Relaxed structures: FrZnBi

Films of FrZnBi with (11-20) faces were cut to different thicknesses. Each has the bulk's composition, and bare surfaces. The in-plane lattice was held at the bulk's, and all atoms relaxed.

FrZnBi (P-6m2), relaxed in PBEsol:
{"group": "P-6m2", "cell": {"a": 4.692, "c": 6.115}, "sites": [["Bi", "1d", "1/3", "2/3", 0.5], ["Fr", "1e", "2/3", "1/3", 0], ["Zn", "1b", 0, 0, 0.5]]}

The (11-20) surface of FrZnBi (P-6m2), 4.7 Å film, relaxed in r2SCAN:
6
Lattice="6.2772 0 0 0 8.1824 0 0 0 15.3458" pbc="T T F"
Bi 3.139 7.089 6.12
Fr 0 4.044 6.168
Zn 3.139 1.14 7.432
Zn 3.139 5.231 7.914
Bi 3.139 2.998 9.225
Fr 0 8.136 9.178

The (11-20) surface of FrZnBi (P-6m2), 4.7 Å film, relaxed in PBEsol:
6
Lattice="6.1152 0 0 0 8.1262 0 0 0 15.3458" pbc="T T F"
Bi 3.058 7.015 6.118
Fr 0 4.044 6.239
Zn 3.058 1.131 7.406
Zn 3.058 5.194 7.94
Fr 0 8.107 9.107
Bi 3.058 2.952 9.227

The (11-20) surface of FrZnBi (P-6m2), 7.0 Å film, relaxed in r2SCAN:
9
Lattice="6.2772 0 0 0 8.1824 0 0 0 17.6917" pbc="T T F"
Fr 0 4.178 6.19
Bi 3.139 6.725 6.268
Zn 3.139 0.939 7.239
Bi 3.139 3.049 8.846
Zn 3.139 6.057 8.846
Fr 0 8.122 8.846
Zn 3.139 0.939 10.453
Bi 3.139 6.725 11.424
Fr 0 4.178 11.501

The (11-20) surface of FrZnBi (P-6m2), 7.0 Å film, relaxed in PBEsol:
9
Lattice="6.1152 0 0 0 8.1262 0 0 0 17.6917" pbc="T T F"
Fr 0 4.161 6.283
Bi 3.058 6.662 6.277
Zn 3.058 0.925 7.261
Bi 3.058 3.052 8.846
Zn 3.058 6.003 8.846
Fr 0 8.081 8.846
Zn 3.058 0.925 10.431
Fr 0 4.161 11.409
Bi 3.058 6.662 11.414

The (11-20) surface of FrZnBi (P-6m2), 9.4 Å film, relaxed in r2SCAN:
12
Lattice="6.2772 0 0 0 8.1824 0 0 0 20.0375" pbc="T T F"
Fr 0 4.143 6.143
Bi 3.139 6.697 6.272
Zn 3.139 0.905 7.216
Zn 3.139 5.749 8.761
Fr 0 0.021 8.88
Bi 3.139 2.941 8.858
Fr 0 4.113 11.158
Bi 3.139 7.032 11.18
Zn 3.139 1.658 11.277
Zn 3.139 4.996 12.822
Bi 3.139 2.605 13.766
Fr 0 0.052 13.894

The (11-20) surface of FrZnBi (P-6m2), 9.4 Å film, relaxed in PBEsol:
12
Lattice="6.1152 0 0 0 8.1262 0 0 0 20.0375" pbc="T T F"
Fr 0 4.118 6.246
Bi 3.058 6.63 6.28
Zn 3.058 0.887 7.235
Zn 3.058 5.723 8.77
Fr 0 0.025 8.88
Bi 3.058 2.932 8.864
Fr 0 4.088 11.158
Bi 3.058 6.995 11.174
Zn 3.058 1.66 11.267
Zn 3.058 4.951 12.802
Fr 0 0.055 13.791
Bi 3.058 2.567 13.757

The (11-20) surface of FrZnBi (P-6m2), 11.7 Å film, relaxed in r2SCAN:
15
Lattice="6.2772 0 0 0 8.1824 0 0 0 22.3834" pbc="T T F"
Fr 0 4.13 6.153
Bi 3.139 6.703 6.248
Zn 3.139 0.906 7.22
Zn 3.139 5.721 8.717
Fr 0 8.171 8.848
Bi 3.139 2.918 8.9
Zn 3.139 1.402 11.192
Fr 0 4.189 11.192
Bi 3.139 6.864 11.192
Bi 3.139 2.918 13.484
Fr 0 8.171 13.535
Zn 3.139 5.721 13.666
Zn 3.139 0.906 15.163
Bi 3.139 6.703 16.135
Fr 0 4.13 16.23

The (11-20) surface of FrZnBi (P-6m2), 11.7 Å film, relaxed in PBEsol:
15
Lattice="6.1152 0 0 0 8.1262 0 0 0 22.3834" pbc="T T F"
Fr 0 4.106 6.262
Bi 3.058 6.641 6.265
Zn 3.058 0.895 7.242
Zn 3.058 5.688 8.729
Bi 3.058 2.906 8.918
Fr 0 8.113 8.877
Zn 3.058 1.393 11.192
Fr 0 4.167 11.192
Bi 3.058 6.813 11.192
Bi 3.058 2.906 13.465
Fr 0 8.113 13.507
Zn 3.058 5.688 13.654
Zn 3.058 0.895 15.141
Fr 0 4.106 16.121
Bi 3.058 6.641 16.118
